Relaxed structures: R-3 CaPdF6(01-12) on P63/mmc WSe2(0001)

2 cells of CaPdF6(01-12) on 6 of WSe2(0001), with [01-1-1] along [1-100]; the film is strained by +0.2% and −2.2% in the plane and +0.8% along its normal. The learned potential PET-MAD placed the film on the substrate, for up to three pairs of terminations. DFT then relaxed up to 6 Å on each side of the interface, with the rest of the substrate held and the rest of the film rigid, and the same atoms of each slab alone.

The interface (10 Ca, 60 F, 10 Pd, 48 Se and 24 W atoms), relaxed in r2SCAN+rVV10:
152
Lattice="0 5.7146 0 -9.8979 0 0 0 0 57.6" pbc="T T F"
Se -8.242 0.946 6.852
Se -4.942 0.946 6.852
Se -1.643 0.946 6.852
Se -9.892 3.803 6.852
Se -6.592 3.803 6.852
Se -3.293 3.803 6.852
W -9.894 1.898 8.516
W -6.595 1.898 8.516
W -3.296 1.898 8.516
W -8.245 4.755 8.516
W -4.945 4.755 8.516
W -1.646 4.755 8.516
Se -8.245 0.945 10.176
Se -4.945 0.945 10.176
Se -1.646 0.945 10.176
Se -9.894 3.803 10.176
Se -6.595 3.803 10.176
Se -3.296 3.803 10.176
Se -6.599 1.905 13.492
Se -3.299 1.905 13.492
Se 0 1.905 13.492
Se -8.248 4.762 13.492
Se -4.949 4.762 13.492
Se -1.65 4.762 13.492
W -8.248 0.952 15.158
W -4.949 0.952 15.158
W -1.65 0.952 15.158
W -6.599 3.81 15.158
W -3.299 3.81 15.158
W 0 3.81 15.158
Se -6.599 1.905 16.825
Se -3.299 1.905 16.825
Se 0 1.905 16.825
Se -8.248 4.762 16.825
Se -4.949 4.762 16.825
Se -1.65 4.762 16.825
Se -8.248 0.952 20.034
Se -4.949 0.952 20.034
Se -1.65 0.952 20.034
Se -6.599 3.81 20.034
Se -3.299 3.81 20.034
Se 0 3.81 20.034
W -6.599 1.905 21.7
W -3.299 1.905 21.7
W 0 1.905 21.7
W -8.248 4.762 21.7
W -4.949 4.762 21.7
W -1.65 4.762 21.7
Se -8.248 0.952 23.366
Se -4.949 0.952 23.366
Se -1.65 0.952 23.366
Se -6.599 3.81 23.366
Se -3.299 3.81 23.366
Se 0 3.81 23.366
Se -1.374 2.79 26.75
Se -3.031 5.648 26.747
Se -7.976 2.79 26.757
Se -4.68 2.787 26.754
Se -9.622 5.648 26.759
Se -6.331 5.65 26.757
W -9.624 1.841 28.422
W -6.33 1.838 28.425
W -3.021 1.836 28.415
W -7.97 4.69 28.423
W -4.678 4.697 28.413
W -1.383 4.696 28.412
Se -7.977 2.79 30.092
Se -4.669 2.79 30.07
Se -1.373 2.8 30.077
Se -9.628 5.642 30.079
Se -6.322 5.646 30.096
Se -3.03 5.645 30.081
F -1.189 0.962 32.464
F -5.881 2.616 32.638
F -8.328 1.049 32.834
F -3.022 3.365 32.751
F -3.715 0.709 33.337
F -8.05 3.748 33.532
Pd -2.27 1.892 33.795
Ca -9.73 5.213 33.872
Pd -7.166 2.088 33.968
Ca -4.673 4.446 33.977
F -0.813 3.092 34.172
F -6.279 0.422 34.323
F -1.603 0.456 34.888
F -6.072 3.098 35.16
F -3.278 2.723 35.269
F -8.355 1.753 35.449
F -9.118 4.979 36.002
F -4.148 5.181 36
F -1.615 4.511 37.038
F -5.634 1.435 37.098
F -0.686 1.441 37.115
F -6.621 4.602 37.103
Ca -7.522 2.577 37.558
Ca -2.577 2.57 37.604
Pd -5.019 5.446 37.681
Pd -0.063 5.426 37.671
F -8.427 0.633 38.32
F -3.478 0.633 38.32
F -9.313 3.749 38.268
F -4.364 3.749 38.268
F -5.837 0.032 39.35
F -0.888 0.032 39.35
F -6.675 2.873 39.743
F -1.726 2.873 39.743
F -9.032 2.277 40.776
F -4.083 2.277 40.776
F -8.147 4.873 40.825
F -3.198 4.873 40.825
Ca -5.019 0.332 41.441
Ca -0.07 0.332 41.441
Pd -7.492 3.188 41.443
Pd -2.543 3.188 41.443
F -6.839 1.502 42.06
F -1.89 1.502 42.06
F -5.952 4.101 42.112
F -1.003 4.101 42.112
F -8.311 3.5 43.142
F -3.362 3.5 43.142
F -9.149 0.627 43.535
F -4.2 0.627 43.535
F -6.558 0.031 44.568
F -1.609 0.031 44.568
F -5.673 2.626 44.617
F -0.724 2.626 44.617
Pd -5.018 0.942 45.235
Pd -0.069 0.942 45.235
Ca -7.493 3.8 45.233
Ca -2.544 3.8 45.233
F -8.434 1.861 45.914
F -3.485 1.861 45.914
F -9.321 4.968 45.86
F -4.372 4.968 45.86
F -5.892 1.25 46.908
F -0.943 1.25 46.908
F -6.745 4.065 47.362
F -1.796 4.065 47.362
F -8.23 0.415 48.424
F -3.281 0.415 48.424
F -9.13 3.507 48.457
F -4.181 3.507 48.457
Ca -5.153 1.557 48.953
Ca -0.204 1.557 48.953
Pd -7.585 4.449 49.077
Pd -2.636 4.449 49.077
F -6.925 2.758 49.727
F -1.976 2.758 49.727
F -6.035 5.379 49.705
F -1.086 5.379 49.705
F -8.431 4.824 50.71
F -3.482 4.824 50.71

The strained slab of R-3 CaPdF6(01-12) alone (10 Ca, 60 F and 10 Pd atoms), relaxed in r2SCAN+rVV10:
80
Lattice="0 5.7146 0 -9.8979 0 0 0 0 32" pbc="T T F"
F -5.97 1.946 6.704
F -0.844 1.186 7.035
F -2.189 3.679 7.619
F -8.209 0.925 7.77
F -3.384 1.141 7.782
F -7.715 3.636 7.872
Pd -6.783 2.029 8.387
Ca -9.463 4.948 8.449
Pd -1.804 1.975 8.461
Ca -4.048 4.83 8.53
F -5.869 0.416 8.887
F -5.345 3.125 9.018
F -0.234 2.844 9.116
F -1.444 0.297 9.313
F -2.758 2.713 9.984
F -7.62 2.159 10.143
F -8.723 5.175 10.564
F -3.676 5.265 10.631
F -6.127 4.638 11.609
F -1.182 4.605 11.63
F -5.187 1.529 11.674
F -0.297 1.5 11.657
Ca -7.066 2.671 12.227
Ca -2.136 2.666 12.239
Pd -9.536 5.525 12.267
Pd -4.585 5.538 12.28
F -8 0.728 12.931
F -3.051 0.728 12.931
F -8.886 3.844 12.879
F -3.937 3.844 12.879
F -5.41 0.127 13.961
F -0.461 0.127 13.961
F -6.248 2.969 14.354
F -1.299 2.969 14.354
F -8.605 2.373 15.387
F -3.656 2.373 15.387
F -7.72 4.968 15.435
F -2.771 4.968 15.435
Ca -9.54 0.427 16.052
Ca -4.591 0.427 16.052
Pd -7.065 3.284 16.054
Pd -2.116 3.284 16.054
F -6.412 1.597 16.671
F -1.463 1.597 16.671
F -5.525 4.196 16.723
F -0.576 4.196 16.723
F -7.884 3.595 17.753
F -2.935 3.595 17.753
F -8.722 0.722 18.145
F -3.773 0.722 18.145
F -6.131 0.126 19.178
F -1.182 0.126 19.178
F -5.246 2.721 19.227
F -0.297 2.721 19.227
Pd -9.54 1.037 19.845
Pd -4.591 1.037 19.845
Ca -7.066 3.895 19.843
Ca -2.117 3.895 19.843
F -8.007 1.956 20.524
F -3.058 1.956 20.524
F -8.894 5.064 20.47
F -3.945 5.064 20.47
F -5.465 1.345 21.518
F -0.516 1.345 21.518
F -6.318 4.161 21.972
F -1.369 4.161 21.972
F -7.803 0.51 23.035
F -2.854 0.51 23.035
F -8.703 3.602 23.068
F -3.754 3.602 23.068
Ca -9.675 1.652 23.563
Ca -4.726 1.652 23.563
Pd -7.158 4.544 23.687
Pd -2.209 4.544 23.687
F -6.498 2.854 24.337
F -1.549 2.854 24.337
F -5.608 5.474 24.316
F -0.659 5.474 24.316
F -8.004 4.919 25.32
F -3.055 4.919 25.32
